Relaxed structures from a DFT study of the aqueous equilibrium [Ni(H2O)6]²⁺ + C7H6N2 ⇌ [Ni(C7H6N2)(H2O)5]²⁺ + H2O; ligand, in any protonation state: benzimidazole

They can include metastable forms and fragments. Learned potentials proposed many of the starting structures.

A dissolved species (7 C, 16 H, 2 N, 1 Ni and 5 O atoms, charge +2, triplet), relaxed in B3LYP-D4 in a continuum of water:
31
pbc="F F F"
Ni 1.339 0.135 -1.104
C -2.381 -0.57 0.91
C -3.176 -0.559 2.06
C -2.573 -0.111 3.233
C -1.224 0.311 3.254
C -0.437 0.3 2.105
C -1.03 -0.15 0.915
N -0.522 -0.284 -0.376
C -1.514 -0.756 -1.115
N -2.641 -0.943 -0.397
H -4.217 -0.887 2.035
H -3.154 -0.085 4.157
H -0.79 0.656 4.195
H 0.601 0.632 2.129
H -1.452 -0.976 -2.18
O 1.55 1.945 -0.052
O 1.397 -1.583 -2.328
O 3.272 0.55 -1.842
O 2.318 -1.003 0.366
O 0.513 1.174 -2.742
H -3.521 -1.298 -0.765
H 0.708 2.334 0.236
H 2.069 1.844 0.763
H 0.73 -1.578 -3.034
H 1.239 -2.404 -1.835
H 3.48 0.092 -2.672
H 3.447 1.49 -2.012
H 3.215 -0.688 0.562
H 1.879 -1.087 1.228
H -0.266 1.714 -2.53
H 1.14 1.785 -3.163

A dissolved species (7 C, 16 H, 2 N, 1 Ni and 5 O atoms, charge +2, triplet), relaxed in B3LYP-D4 in a continuum of water:
31
pbc="F F F"
Ni -1.289 0.881 -0.792
C 1.246 -1.304 1.89
C 2.453 -1.939 2.196
C 3.434 -1.927 1.207
C 3.215 -1.303 -0.042
C 2.01 -0.673 -0.343
C 1.012 -0.676 0.644
N -0.276 -0.142 0.655
C -0.786 -0.433 1.842
N 0.08 -1.125 2.613
H 2.615 -2.418 3.163
H 4.395 -2.41 1.4
H 4.012 -1.316 -0.79
H 1.849 -0.194 -1.309
H -1.784 -0.159 2.18
O -2.984 -0.343 -0.524
O -2.145 2.234 0.581
O -0.661 -0.35 -2.379
O 0.251 2.283 -1.077
O -2.41 1.909 -2.254
H -0.105 -1.449 3.56
H -3.589 -0.313 -1.283
H -2.792 -1.285 -0.386
H -2.858 1.831 1.104
H -1.512 2.573 1.235
H 0.105 0.006 -2.859
H -0.388 -1.239 -2.098
H 1.152 1.99 -0.865
H 0.301 2.636 -1.98
H -2.1 1.782 -3.165
H -2.449 2.871 -2.125

A dissolved species (7 C, 16 H, 2 N, 1 Ni and 5 O atoms, charge +2, triplet), relaxed in B3LYP-D4 in a continuum of water:
31
pbc="F F F"
Ni -0.784 1.336 0.793
C 1.818 -1.77 -0.597
C 2.119 -2.814 -1.477
C 1.164 -3.106 -2.449
C -0.045 -2.381 -2.537
C -0.34 -1.342 -1.658
C 0.612 -1.036 -0.674
N 0.617 -0.073 0.333
C 1.764 -0.218 0.978
N 2.514 -1.216 0.463
H 3.055 -3.37 -1.403
H 1.355 -3.914 -3.16
H -0.766 -2.644 -3.315
H -1.275 -0.785 -1.73
H 2.088 0.384 1.825
O -2.222 2.776 1.358
O -0.554 0.958 2.854
O -2.42 0.018 0.634
O 0.648 2.871 1.003
O -1.032 1.961 -1.201
H -3.029 0.08 1.389
H -3.068 2.71 0.885
H -1.286 1.318 3.382
H -1.876 1.666 -1.581
H 1.219 2.743 1.779
H 1.258 2.935 0.25
H -0.506 0.018 3.09
H 3.431 -1.499 0.804
H -1.915 3.684 1.202
H -0.354 1.632 -1.813
H -2.19 -0.923 0.573

A dissolved species (7 C, 16 H, 2 N, 1 Ni and 5 O atoms, charge +2, triplet), relaxed in B3LYP-D4 in a continuum of water:
31
pbc="F F F"
Ni -0.56 1.319 -0.944
C 1.153 -1.373 1.918
C 1.324 -2.657 2.445
C 0.646 -3.692 1.805
C -0.174 -3.451 0.679
C -0.341 -2.171 0.157
C 0.336 -1.118 0.792
N 0.372 0.249 0.521
C 1.168 0.784 1.434
N 1.658 -0.139 2.288
H 1.959 -2.834 3.315
H 0.748 -4.712 2.182
H -0.689 -4.292 0.208
H -0.973 -1.991 -0.713
H 1.413 1.842 1.509
O -2.461 0.514 -0.531
O -1.075 2.907 0.347
O -0.166 -0.101 -2.45
O 1.222 2.367 -1.36
O -1.539 2.413 -2.459
H 2.287 0.053 3.065
H -2.981 0.337 -1.332
H -2.485 -0.313 -0.023
H -1.582 2.619 1.124
H -0.302 3.373 0.706
H 0.087 0.306 -3.295
H 0.553 -0.72 -2.243
H 1.178 2.882 -2.182
H 2.002 1.797 -1.457
H -1.064 2.469 -3.305
H -1.712 3.333 -2.201

A dissolved species with 12 outer waters (7 C, 40 H, 2 N, 1 Ni and 17 O atoms, charge +2, triplet), relaxed in B3LYP-D4 in a continuum of water:
67
pbc="F F F"
Ni 0.115 0.393 0.154
C 2.82 -2.683 -1.179
C 3.241 -3.621 -2.127
C 2.465 -3.738 -3.278
C 1.312 -2.945 -3.472
C 0.897 -2.013 -2.524
C 1.666 -1.885 -1.358
N 1.518 -1.064 -0.244
C 2.529 -1.349 0.558
N 3.334 -2.307 0.048
H 4.135 -4.228 -1.969
H 2.754 -4.458 -4.048
H 0.732 -3.067 -4.39
H 0.007 -1.408 -2.681
H 2.718 -0.88 1.52
O -1.34 1.87 0.627
O -0.031 -0.297 2.153
O -1.466 -0.818 -0.497
O 1.675 1.754 0.69
O 0.358 1.282 -1.757
H -2.311 -0.725 0.009
H -1.957 2.054 -0.123
H -0.89 -0.039 2.557
H -0.258 0.899 -2.423
H 2.061 1.519 1.57
H 2.377 1.651 0.01
H 0.029 -1.292 2.222
H 4.166 -2.68 0.501
H -0.884 2.736 0.792
H 1.287 1.157 -2.047
H -1.256 -1.785 -0.446
O -1.122 -3.473 -0.086
H -2.048 -3.662 0.216
H -0.915 -4.111 -0.785
O 0.196 4.076 0.87
H 0.933 3.428 0.876
H 0.276 4.616 1.69
O -3.773 -0.811 0.957
H -3.494 -0.262 1.73
H -4.556 -0.376 0.588
O -1.916 0.351 -2.99
H -1.882 -0.224 -2.194
H -2.355 1.162 -2.652
O 0.229 -2.96 2.235
H -0.259 -3.404 2.944
H -0.207 -3.251 1.398
O -2.508 0.744 2.78
H -2.799 1.29 3.526
H -2.198 1.364 2.073
O 2.213 0.896 3.206
H 2.018 1.552 3.892
H 1.361 0.43 3.037
O 0.348 5.656 3.13
H 1.237 5.701 3.516
H -0.214 5.339 3.855
O -0.407 3.987 -1.872
H -0.029 3.08 -1.907
H -0.229 4.256 -0.946
O -3.6 -3.578 0.984
H -4.335 -3.946 0.47
H -3.76 -2.606 1.005
O -2.765 2.627 -1.593
H -2.046 3.283 -1.774
H -3.592 3.13 -1.549
O 3.118 1.284 -1.655
H 3.607 0.447 -1.71
H 3.674 1.933 -2.113
